Relaxed point defects in Ba3Y2O6 (I4/mmm)

Each is one defect in a periodic cell, named by the atoms that it adds and removes. Nearby atoms may have rearranged, and its site needn't be the most stable one. Unless it was free, the lattice is the bulk crystal's, which may come from another functional.

One interstitial P atom (Ba15O30PY10, charge +2, atomic moments summing to 0.6 μB), loosely relaxed in r2SCAN:
56
Lattice="8.748 -4.374 0 -4.374 -8.748 0 -2.187 -2.187 -10.7375" pbc="T T T"
Ba 2 -10.93 -10.669
Ba -6.504 -10.848 -10.709
Ba -2.222 -10.837 -10.7
Ba 2.144 -6.541 -10.658
Ba -1.955 -6.554 -10.602
O 4.401 -10.873 -9.566
O 2.172 -4.308 -9.218
O 2.172 -8.743 -9.055
O 2.131 -13.077 -8.952
O -0.059 -10.886 -8.98
O -4.393 -10.828 -8.839
O -2.16 -8.649 -8.833
O 0.055 -6.518 -8.847
Y -4.348 -8.594 -8.667
O 4.366 -6.566 -8.744
Y -0.108 -13.065 -8.58
Y 4.344 -8.817 -8.599
O -2.154 -4.306 -8.648
Y 0.037 -8.725 -8.467
Y 0.079 -4.323 -8.487
Ba 6.564 -6.338 -7.151
Ba 2.074 -10.998 -6.755
Ba -2.178 -10.875 -6.768
Ba 2.223 -6.577 -6.798
Ba -2.27 -6.499 -6.744
O 4.147 -9.278 -6.552
O -4.441 -8.458 -6.566
O 0.61 -4.398 -6.465
O 4.248 -4.241 -6.465
O 0.231 -8.865 -6.382
P 6.512 -7.78 -4.487
O -2.151 -7.045 -4.286
O -2.31 -10.883 -4.163
O 2.273 -6.622 -4.172
O 6.644 -6.22 -4.158
O 2.126 -11.137 -4.139
Ba 3.786 -8.947 -4.027
Ba -4.328 -8.656 -4.02
Ba 0.547 -4.494 -3.961
Ba -0.094 -8.785 -3.878
Ba 4.366 -4.281 -3.893
O -2.188 -4.161 -3.085
Y -2.181 -6.534 -2.271
Y 2.23 -6.578 -2.06
Y 2.157 -2.116 -2.057
Y 2.124 -10.965 -2.033
Y 6.58 -6.451 -1.874
O -0.048 -10.911 -1.833
O 4.402 -10.785 -1.83
O 2.064 -8.751 -1.776
O -0.032 -6.365 -1.758
O 2.289 -4.354 -1.797
O -2.225 -8.648 -1.659
O 4.441 -6.655 -1.684
O 6.579 -4.375 -1.55
O -0.043 -2.24 -1.47

One interstitial P atom (Ba15O30PY10, charge +4, atomic moments summing to 0.5 μB), loosely relaxed in r2SCAN:
56
Lattice="8.748 -4.374 0 -4.374 -8.748 0 -2.187 -2.187 -10.7375" pbc="T T T"
Ba 2.179 -10.963 -10.729
Ba -6.506 -10.917 -10.655
Ba 2.185 -6.654 -10.706
O 2.155 -4.322 -9.37
O 4.404 -10.848 -9.199
O -0.019 -10.927 -9.109
O 0.025 -6.544 -9.028
O -2.174 -8.685 -8.903
O 2.241 -8.784 -8.796
Y 0.028 -8.745 -8.674
Y -4.359 -8.597 -8.67
O -2.163 -4.335 -8.698
Y -0.114 -13.149 -8.646
O 2.148 -13.091 -8.629
Y 0.073 -4.317 -8.59
O -4.35 -10.826 -8.478
O 4.362 -6.63 -8.481
Y 4.392 -8.863 -8.41
Ba 1.725 -10.962 -6.976
Ba -1.75 -6.575 -7.022
Ba 6.593 -6.471 -6.892
Ba -2.145 -10.894 -6.781
Ba 2.106 -6.524 -6.788
O -0.264 -12.785 -6.558
O -0.034 -8.769 -6.527
O 0.168 -4.703 -6.5
O -4.366 -7.843 -6.28
O 4.394 -9.686 -6.218
P 4.39 -10.978 -5.364
O 3.109 -10.975 -4.493
O -3.102 -6.62 -4.469
O 2.523 -6.556 -4.261
O 1.741 -2.262 -4.253
O 6.523 -6.378 -4.162
Ba 4.308 -4.526 -4.013
Ba -0.012 -8.704 -3.863
Ba 0.014 -4.301 -3.926
Ba -4.356 -9.149 -3.654
Ba 4.453 -8.373 -3.702
O 0.105 -11.002 -2.586
Y 2.287 -10.971 -2.265
Y 2.162 -6.551 -2.176
O -0.059 -6.534 -2.232
Y 2.284 -2.27 -2.194
Y -2.283 -6.563 -2.063
O -2.198 -4.365 -2.054
Y 6.575 -6.52 -2.004
O -2.143 -8.795 -1.935
O 2.139 -8.799 -1.948
O 2.24 -4.405 -1.731
O 4.338 -10.959 -1.59
O 4.375 -6.604 -1.645
O 6.608 -4.317 -1.561
O 0.04 -2.167 -1.613
Ba 0.009 -4.366 -0.062
Ba -0.004 -8.626 -0.004

One interstitial Cl atom (Ba15ClO30Y10, charge -1), loosely relaxed in r2SCAN:
56
Lattice="8.748 -4.374 0 -4.374 -8.748 0 -2.187 -2.187 -10.7375" pbc="T T T"
Ba 2.178 -10.966 -10.72
O -2.224 -8.704 -9.22
O 0.024 -6.531 -9.18
O 4.375 -6.516 -9.157
O 2.222 -4.356 -9.249
O 2.162 -8.711 -9.141
O -2.168 -4.346 -9.054
O 2.191 -13.099 -9.011
O -4.37 -10.912 -8.899
O -0.01 -10.908 -8.756
O 4.367 -10.897 -8.816
Y -0.058 -8.687 -8.712
Y 4.374 -8.69 -8.72
Y 0.059 -4.38 -8.711
Y -0.015 -13.118 -8.507
Y -4.361 -8.715 -8.469
Ba -2.182 -10.937 -6.878
Ba 2.164 -10.445 -6.882
Ba 6.615 -6.948 -6.867
Ba -2.127 -6.558 -6.87
Ba 2.121 -6.543 -6.857
O -0.004 -8.527 -6.596
O 4.321 -8.547 -6.607
O 0.017 -4.466 -6.595
O -3.612 -8.7 -6.48
O 3.644 -4.476 -6.504
Cl 2.186 -13.056 -5.6
O -2.263 -10.935 -4.268
O 2.132 -10.155 -4.326
O 6.704 -7.219 -4.333
O 2.097 -6.6 -4.264
O -2.225 -6.473 -4.278
Ba -4.079 -8.71 -3.969
Ba 4.385 -8.682 -3.979
Ba -0.007 -8.623 -3.98
Ba 0.043 -4.422 -3.987
Ba 4.075 -4.364 -3.962
Y 2.171 -10.847 -2.322
Y 6.592 -6.56 -2.325
Y 2.18 -6.577 -2.153
Y -2.2 -6.467 -2.162
Y 2.172 -2.153 -2.165
O 6.569 -4.328 -2.087
O 4.393 -6.532 -2.011
O -0.007 -10.89 -1.928
O 4.348 -10.879 -1.851
O -0.014 -6.518 -1.888
O -2.192 -8.685 -1.782
O 2.179 -4.361 -1.827
O -0.007 -2.136 -1.77
O -2.214 -4.319 -1.579
O 2.177 -8.716 -1.538
Ba 4.352 -13.028 -0.058
Ba -0.021 -4.33 -0.059
Ba 4.436 -4.333 -0.14
Ba -0.028 -8.72 -0.048

One interstitial Cl atom (Ba15ClO30Y10, charge +1), loosely relaxed in r2SCAN:
56
Lattice="8.748 -4.374 0 -4.374 -8.748 0 -2.187 -2.187 -10.7375" pbc="T T T"
O 4.38 -10.955 -9.459
O -0.027 -10.998 -9.075
O 2.212 -8.841 -9.144
O 2.12 -4.365 -9.094
O 0.013 -6.591 -9.028
O 2.154 -13.14 -8.92
O 4.32 -6.652 -8.941
O -2.207 -4.346 -8.927
O -2.19 -8.769 -8.762
Y -0.1 -13.212 -8.7
Y 0.045 -8.808 -8.699
Y 4.351 -8.848 -8.645
Y -0.013 -4.361 -8.563
Y -4.374 -8.591 -8.542
O -4.405 -10.845 -8.404
Ba -2.174 -10.998 -6.881
Ba 6.453 -6.555 -6.895
Ba 1.654 -11.163 -6.788
Ba -1.649 -6.781 -6.765
Ba 2.174 -6.573 -6.831
O 0.163 -8.853 -6.58
O 4.156 -4.395 -6.574
O -4.416 -7.902 -6.464
O 0.136 -4.667 -6.485
O 4.379 -8.352 -6.395
Cl 4.373 -10.248 -6.298
O 1.787 -11.156 -4.261
O -2.334 -10.628 -4.325
O 2.047 -6.616 -4.261
O 6.63 -6.132 -4.325
O -1.736 -6.833 -4.234
Ba 0.047 -8.814 -3.954
Ba -4.385 -8.692 -3.966
Ba 0.029 -4.457 -3.928
Ba 4.35 -4.436 -3.933
Ba 4.305 -8.658 -3.689
Y 2.107 -10.989 -2.194
Y -2.134 -6.588 -2.192
Y 2.135 -6.553 -2.165
Y 6.599 -6.507 -2.23
O -2.194 -4.356 -2.213
Y 2.152 -2.124 -2.212
O 4.364 -10.937 -2.081
O 2.177 -4.342 -1.972
O 4.366 -6.576 -1.898
O 2.158 -8.774 -1.85
O -0.058 -10.919 -1.734
O -0.01 -2.157 -1.689
O 0.005 -6.525 -1.557
O 6.562 -4.363 -1.582
O -2.221 -8.731 -1.538
Ba 4.332 -8.797 -0.056
Ba 4.322 -4.393 -0.053
Ba -0.015 -8.755 -0.028
Ba 8.723 -4.381 -0.001
Ba 0.065 -4.322 -0.038

One interstitial Cl atom (Ba15ClO30Y10, atomic moments summing to 0.8 μB), loosely relaxed in r2SCAN:
56
Lattice="8.748 -4.374 0 -4.374 -8.748 0 -2.187 -2.187 -10.7375" pbc="T T T"
Ba 2.18 -10.955 -10.722
O -2.224 -8.711 -9.221
O 0.02 -6.529 -9.175
O 4.383 -6.508 -9.158
O 2.22 -4.342 -9.248
O 2.161 -8.713 -9.138
O -2.171 -4.345 -9.054
O 2.193 -13.095 -9.016
O -4.38 -10.904 -8.911
O -0.003 -10.912 -8.777
O 4.359 -10.899 -8.833
Y -0.056 -8.684 -8.708
Y 4.371 -8.688 -8.721
Y 0.055 -4.38 -8.711
Y -0.025 -13.119 -8.501
Y -4.351 -8.71 -8.463
Ba -2.179 -10.937 -6.861
Ba 2.168 -10.446 -6.857
Ba -2.121 -6.562 -6.858
Ba 6.603 -6.945 -6.845
Ba 2.122 -6.539 -6.85
O 4.319 -8.552 -6.613
O 0.01 -8.529 -6.597
O 0.005 -4.46 -6.6
O -3.598 -8.703 -6.487
O 3.632 -4.467 -6.512
Cl 2.184 -13.056 -5.609
O -2.267 -10.943 -4.264
O 2.134 -10.145 -4.323
O 6.704 -7.227 -4.329
O 2.1 -6.594 -4.263
O -2.227 -6.477 -4.276
Ba -4.065 -8.714 -4.001
Ba 4.385 -8.678 -3.995
Ba -0.01 -8.621 -3.988
Ba 0.051 -4.423 -3.997
Ba 4.051 -4.366 -3.998
Y 2.172 -10.83 -2.331
Y 6.595 -6.578 -2.331
Y 2.177 -6.57 -2.158
Y -2.196 -6.475 -2.168
Y 2.171 -2.158 -2.168
O 6.576 -4.329 -2.064
O 4.402 -6.512 -1.989
O -0.001 -10.912 -1.924
O -0.014 -6.52 -1.88
O 4.344 -10.897 -1.842
O -2.193 -8.693 -1.784
O 2.18 -4.36 -1.817
O -0.013 -2.13 -1.759
O -2.22 -4.327 -1.585
O 2.186 -8.711 -1.547
Ba 4.364 -13.038 -0.051
Ba -0.026 -8.716 -0.054
Ba -0.02 -4.334 -0.054
Ba 4.423 -4.333 -0.112

One interstitial S atom (Ba15O30SY10, charge -2), loosely relaxed in r2SCAN:
56
Lattice="8.748 -4.374 0 -4.374 -8.748 0 -2.187 -2.187 -10.7375" pbc="T T T"
Ba 2.127 -11.107 -10.736
S 3.976 -8.912 -10.692
Ba -2.253 -6.513 -10.711
O 2.259 -4.396 -9.165
O -4.353 -10.993 -9.086
O -2.163 -8.696 -9.099
O 2.205 -13.174 -9.008
O 0.122 -10.891 -9.04
O 0.155 -6.618 -8.956
O -2.089 -4.466 -8.932
Y 0.007 -13.12 -8.576
Y -4.325 -8.826 -8.567
Y 0.055 -4.397 -8.634
O 4.406 -6.546 -8.47
Y 0.038 -8.764 -8.45
O 4.349 -11.018 -8.325
Y 4.413 -8.773 -8.18
O 2.201 -8.76 -7.762
Ba 6.714 -6.625 -6.866
Ba 2.14 -11.153 -6.796
Ba -2.21 -10.948 -6.779
Ba -2.148 -6.63 -6.773
Ba 2.184 -6.349 -6.782
O -4.234 -9.098 -6.5
O -0.545 -8.886 -6.454
O 0.193 -4.333 -6.53
O 4.203 -4.094 -6.513
O 5.251 -8.732 -6.183
O 6.612 -5.846 -4.518
O -2.082 -11.015 -4.252
O 2.223 -10.763 -4.279
O -2.184 -7.049 -4.266
O 1.62 -6.624 -4.299
Ba -4.359 -8.792 -3.963
Ba -0.096 -8.776 -4.005
Ba 4.246 -8.81 -3.956
Ba 0.007 -4.427 -3.96
Ba 4.477 -4.246 -3.978
O 4.248 -6.493 -2.607
O -2.263 -4.417 -2.57
Y 6.501 -6.541 -2.48
Y 2.193 -10.878 -2.181
Y -2.229 -6.633 -2.225
Y 2.096 -6.549 -2.237
Y 2.179 -2.215 -2.171
O -0.019 -2.248 -2.13
O 6.553 -4.279 -1.923
O 0.016 -10.938 -1.784
O 4.366 -10.917 -1.686
O -2.251 -8.815 -1.661
O -0.1 -6.502 -1.696
O 2.209 -8.679 -1.646
O 2.162 -4.394 -1.62
Ba 4.402 -4.329 -0.086
Ba -0.008 -8.701 -0.021
Ba 8.614 -4.537 -0.008

One interstitial S atom (Ba15O30SY10), loosely relaxed in r2SCAN:
56
Lattice="8.748 -4.374 0 -4.374 -8.748 0 -2.187 -2.187 -10.7375" pbc="T T T"
Ba 2.149 -10.94 -10.721
O -4.376 -10.921 -9.313
O 2.189 -8.746 -9.155
O -0.012 -10.943 -9.1
O 4.37 -6.531 -9.115
O 2.189 -4.346 -9.064
O -2.16 -8.715 -8.892
O 0.041 -6.54 -8.893
O -2.217 -4.384 -8.85
O 2.19 -13.107 -8.782
Y 0.026 -4.292 -8.67
Y -0.002 -13.121 -8.602
O 4.382 -10.941 -8.592
Y 0.052 -8.788 -8.605
Y -4.38 -8.827 -8.536
Y 4.298 -8.683 -8.542
Ba -2.008 -6.554 -7.174
Ba -2.171 -10.962 -6.8
Ba 2.198 -10.921 -6.811
Ba 6.513 -6.588 -6.84
Ba 2.129 -6.414 -6.831
O 0.082 -4.189 -6.571
O -4.407 -9.37 -6.504
O 0.155 -8.944 -6.499
O 4.016 -8.266 -6.515
O 4.243 -4.387 -6.489
S -3.249 -6.484 -4.577
O -1.546 -6.515 -4.386
O 2.312 -11.193 -4.299
O 6.439 -6.676 -4.233
O 1.982 -6.365 -4.216
O 2.173 -2.436 -4.249
Ba -4.592 -9.08 -3.968
Ba 4.109 -8.29 -3.995
Ba 0.041 -4.307 -4.009
Ba 0 -8.747 -3.911
Ba 4.35 -4.301 -3.921
Y 2.268 -10.96 -2.204
Y 2.182 -2.183 -2.163
Y 6.474 -6.608 -2.114
Y -2.29 -6.542 -2.129
Y 2.065 -6.474 -2.101
O -2.209 -8.729 -2.05
O 2.156 -8.719 -1.99
O 0.033 -10.923 -1.895
O 4.279 -6.516 -1.834
O 6.531 -4.413 -1.832
O -0.044 -2.213 -1.791
O -0.101 -6.536 -1.615
O -2.243 -4.386 -1.589
O 2.126 -4.33 -1.587
O 4.348 -10.958 -1.408
Ba 0.026 -8.752 -0.053
Ba -0.049 -4.356 -0.021
Ba 8.689 -4.413 -0.025
Ba 4.376 -4.345 -0.03

One interstitial S atom (Ba15O30SY10, charge +2), loosely relaxed in r2SCAN:
56
Lattice="8.748 -4.374 0 -4.374 -8.748 0 -2.187 -2.187 -10.7375" pbc="T T T"
Ba 2.165 -11.091 -10.676
Ba -6.529 -10.883 -10.679
Ba -2.17 -10.883 -10.695
Ba -2.09 -6.592 -10.652
Ba 2.121 -6.395 -10.612
O 2.216 -8.737 -9.433
O 4.413 -10.942 -9.201
O 0.021 -10.93 -9.129
O 2.166 -4.328 -9.007
O -4.385 -10.884 -8.922
O -2.212 -4.331 -8.879
O 2.174 -13.136 -8.842
O -2.118 -8.718 -8.847
O 0.028 -6.549 -8.807
Y 0.089 -8.783 -8.593
Y 4.31 -8.789 -8.581
Y -4.322 -8.675 -8.575
Y -0.061 -13.057 -8.48
O 4.342 -6.552 -8.502
Y 0.01 -4.352 -8.534
Ba 6.699 -6.549 -7.096
Ba -2.264 -10.865 -6.794
Ba -2.245 -6.539 -6.808
Ba 2.155 -11.016 -6.723
Ba 2.126 -6.573 -6.746
O -0.248 -12.599 -6.455
O 4.182 -9.222 -6.524
O 0.366 -8.839 -6.491
O -4.286 -8.587 -6.47
O -0.017 -4.157 -6.447
S 5.283 -6.574 -4.47
O 1.635 -6.433 -4.286
O -2.268 -10.759 -4.162
O -2.195 -6.671 -4.185
O 2.195 -11.201 -4.117
O 6.859 -6.385 -4.132
Ba -0.038 -8.647 -3.958
Ba 4.184 -3.856 -3.963
Ba 4.245 -9.284 -3.942
Ba -4.274 -8.714 -3.925
Ba -0.037 -4.369 -3.928
O 4.529 -6.526 -3.043
Y 2.139 -6.537 -2.277
Y -2.146 -6.551 -2.069
Y 2.162 -2.109 -2.05
Y 2.158 -10.983 -2.02
O 2.326 -8.715 -1.947
Y 6.657 -6.547 -1.866
O -0.013 -10.817 -1.76
O 2.319 -4.379 -1.762
O -2.291 -4.318 -1.829
O 4.378 -11.027 -1.73
O 0.049 -6.514 -1.661
O -2.21 -8.711 -1.617
O -0.016 -2.192 -1.643
O 6.46 -4.431 -1.39

One interstitial S atom (Ba15O30SY10, charge +4), loosely relaxed in r2SCAN:
56
Lattice="8.748 -4.374 0 -4.374 -8.748 0 -2.187 -2.187 -10.7375" pbc="T T T"
Ba -2.138 -10.893 -10.679
Ba -2.145 -6.467 -10.719
Ba 2.126 -6.493 -10.701
Ba 2.139 -10.942 -10.635
O 4.425 -6.598 -9.216
O 2.234 -13.134 -9.05
O -4.38 -10.882 -9.14
O -2.11 -8.656 -9.072
O 2.253 -4.337 -9.037
O 0.078 -6.54 -8.855
O 0.074 -10.915 -8.785
O 4.4 -10.823 -8.765
O -2.124 -4.329 -8.828
Y -4.296 -8.681 -8.71
Y 0.016 -13.132 -8.623
Y 4.464 -8.664 -8.451
Y 0.1 -4.316 -8.541
Y 0.095 -8.738 -8.428
O 2.3 -8.705 -8.161
Ba -2.097 -6.762 -7.078
Ba 6.77 -6.243 -7.103
Ba 2.18 -11.07 -6.782
Ba -2.16 -10.844 -6.777
Ba 2.189 -6.354 -6.738
O -4.369 -8.835 -6.561
O 4.628 -4.627 -6.518
O 0.485 -4.253 -6.465
O -0.431 -8.631 -6.381
O 4.961 -8.605 -6.094
S -2.447 -4.298 -5.339
O 6.294 -7.453 -4.396
O -2.553 -5.543 -4.431
O -2.013 -11.167 -4.216
O 2.046 -10.655 -4.195
O 2.235 -6.485 -4.088
Ba 0.001 -8.793 -3.876
Ba -4.422 -8.706 -3.872
Ba 0.406 -4.323 -3.909
Ba 4.251 -4.332 -3.948
Ba 3.759 -8.689 -3.613
O -2.264 -8.584 -2.284
O 6.491 -4.477 -2.306
Y 6.468 -6.677 -2.165
Y -2.244 -6.365 -2.215
Y 2.076 -11.006 -2.095
Y 2.197 -2.094 -2.148
Y 2.106 -6.476 -1.953
O -0.078 -2.134 -1.99
O -0.103 -6.464 -1.924
O 4.315 -10.906 -1.829
O 2.152 -4.294 -1.663
O -0.05 -10.906 -1.62
O 2.113 -8.732 -1.625
O 4.345 -6.575 -1.586
O -2.231 -4.348 -1.419
Ba -4.341 -8.735 -0.057

One interstitial S atom (Ba15O30SY10, charge -1, atomic moments summing to 0.8 μB), relaxed in r2SCAN:
56
Lattice="8.748 -4.374 0 -4.374 -8.748 0 -2.187 -2.187 -10.7375" pbc="T T T"
S 4.063 -8.879 -10.697
Ba 6.474 -6.713 -10.73
Ba -2.201 -6.513 -10.694
O 2.189 -13.184 -9.051
O 0.113 -10.899 -9.094
O -2.156 -8.699 -9.071
O 2.251 -4.412 -9.147
O -4.329 -10.958 -8.938
O 4.312 -10.928 -8.891
O 0.13 -6.621 -8.945
O -2.085 -4.422 -8.89
Y 0 -13.108 -8.576
Y -4.334 -8.778 -8.647
Y 0.06 -4.397 -8.597
Y 0.048 -8.783 -8.455
O 4.416 -6.549 -8.388
Y 4.429 -8.737 -8.172
O 2.22 -8.78 -7.828
Ba 6.724 -6.631 -6.85
Ba 2.165 -11.177 -6.78
Ba -2.203 -10.914 -6.781
Ba -2.149 -6.686 -6.752
Ba 2.158 -6.374 -6.784
O -4.308 -8.673 -6.561
O -0.156 -12.753 -6.517
O -0.502 -8.877 -6.453
O 0.194 -4.325 -6.496
O 5.185 -8.841 -6.184
O 6.597 -5.819 -4.517
O -2.075 -10.951 -4.255
O 1.702 -6.641 -4.289
O 2.197 -10.896 -4.235
O -2.13 -7.083 -4.244
Ba -4.356 -8.751 -3.972
Ba -0.074 -8.814 -3.998
Ba 4.414 -4.266 -3.975
Ba 4.212 -8.845 -3.92
Ba 0.032 -4.46 -3.936
O -2.268 -4.424 -2.557
Y 6.514 -6.57 -2.521
O 4.267 -6.539 -2.476
Y -2.209 -6.639 -2.211
Y 2.096 -6.576 -2.219
O -0.025 -2.244 -2.159
Y 2.163 -2.202 -2.172
Y 2.163 -10.945 -2.134
O -0.006 -10.975 -1.759
O 4.357 -10.946 -1.731
O 2.167 -8.741 -1.715
O -0.088 -6.507 -1.663
O 2.164 -4.397 -1.682
O 6.527 -4.369 -1.743
O -2.249 -8.812 -1.586
Ba 4.333 -4.333 -0.08
Ba 4.309 -8.904 -0.045
Ba -0.002 -8.721 -0.006

One interstitial S atom (Ba15O30SY10, charge +1, atomic moments summing to 0.5 μB), relaxed in r2SCAN:
56
Lattice="8.748 -4.374 0 -4.374 -8.748 0 -2.187 -2.187 -10.7375" pbc="T T T"
Ba 2.204 -11.005 -10.653
Ba -2.174 -10.879 -10.69
Ba 6.547 -6.54 -10.687
Ba -2.135 -6.567 -10.648
Ba 2.21 -6.489 -10.597
O 4.406 -10.986 -9.072
O 0.012 -10.92 -9.13
O 2.153 -8.738 -9.079
O -4.391 -10.922 -8.953
O 2.195 -4.374 -9.037
O 2.168 -13.131 -8.892
O -2.176 -8.724 -8.87
O 0.01 -6.56 -8.829
O -2.16 -4.361 -8.837
Y 0.013 -8.778 -8.553
Y 4.338 -8.787 -8.644
Y -4.358 -8.726 -8.553
O 4.38 -6.534 -8.557
Y -0.041 -13.04 -8.482
Y 0.043 -4.371 -8.534
Ba 6.701 -6.582 -7.093
Ba -2.248 -10.876 -6.754
Ba 2.169 -10.928 -6.769
Ba 2.174 -6.655 -6.773
Ba -2.281 -6.54 -6.83
O 4.229 -9.171 -6.517
O 0.2 -8.853 -6.45
O -0.209 -12.596 -6.449
O -4.354 -8.702 -6.443
O -0.008 -4.131 -6.442
S 5.207 -6.561 -4.49
O 1.626 -6.454 -4.311
O -2.198 -10.778 -4.155
O -2.242 -6.724 -4.197
O 6.784 -6.358 -4.221
O 2.185 -11.03 -4.145
Ba 4.294 -9.283 -3.936
Ba -4.315 -8.753 -3.887
Ba -0.057 -8.658 -3.94
Ba -0.043 -4.357 -3.918
Ba 4.294 -3.828 -3.941
O 4.522 -6.499 -3.023
Y 2.132 -6.518 -2.294
Y -2.162 -6.573 -2.077
Y 2.178 -10.914 -2.027
O -2.264 -4.347 -1.961
Y 2.198 -2.134 -2.042
O 2.36 -8.655 -1.872
Y 6.663 -6.541 -1.856
O 0.011 -2.207 -1.781
O 4.387 -10.997 -1.681
O 0.016 -10.801 -1.712
O 0.035 -6.51 -1.679
O 2.348 -4.389 -1.711
O -2.217 -8.735 -1.613
O 6.488 -4.358 -1.642

One interstitial S atom (Ba15O30SY10, charge +3, atomic moments summing to 0.8 μB), loosely relaxed in r2SCAN:
56
Lattice="8.748 -4.374 0 -4.374 -8.748 0 -2.187 -2.187 -10.7375" pbc="T T T"
Ba 2.211 -15.259 -10.674
Ba -2.171 -10.884 -10.656
Ba 2.161 -11.089 -10.638
Ba -2.068 -6.593 -10.609
Ba 2.136 -6.377 -10.559
O 2.234 -8.734 -9.425
O 4.423 -10.94 -9.183
O 0.03 -10.941 -9.059
O -2.199 -4.332 -8.961
O 2.193 -13.143 -8.876
O -4.375 -10.884 -8.919
O 2.179 -4.323 -8.923
O -2.102 -8.72 -8.826
O 0.034 -6.546 -8.787
Y 0.108 -8.78 -8.583
Y 4.335 -8.785 -8.595
Y -4.306 -8.679 -8.569
O 4.371 -6.554 -8.602
Y -0.032 -13.076 -8.47
Y 0.011 -4.347 -8.526
Ba 6.71 -6.54 -7.126
Ba -2.228 -10.873 -6.797
Ba -2.204 -6.545 -6.802
Ba 2.174 -11.016 -6.729
Ba 2.154 -6.585 -6.743
O 4.247 -9.125 -6.502
O 0.375 -8.849 -6.485
O -4.316 -8.642 -6.463
O -0.109 -12.76 -6.397
O -0.098 -4.136 -6.44
S 5.129 -6.526 -4.48
O 1.66 -6.417 -4.28
O -2.216 -10.756 -4.156
O -2.215 -6.717 -4.186
O 6.643 -6.404 -4.241
O 2.205 -11.143 -4.119
Ba -0.036 -8.647 -3.966
Ba 4.248 -9.346 -3.943
Ba -4.255 -8.72 -3.924
Ba -0.008 -4.38 -3.935
Ba 4.194 -3.761 -3.918
O 4.487 -6.515 -3.092
Y 2.096 -6.524 -2.255
Y -2.164 -6.565 -2.076
Y 2.159 -10.967 -2.021
Y 2.169 -2.097 -2.039
O 2.355 -8.692 -1.917
O 6.378 -8.685 -1.913
Y 6.648 -6.558 -1.846
O -0.041 -2.209 -1.789
O 4.363 -11.038 -1.726
O -0.005 -10.793 -1.727
O 0.019 -6.5 -1.654
O 2.338 -4.373 -1.733
O -2.219 -8.715 -1.595
O 6.416 -4.439 -1.472
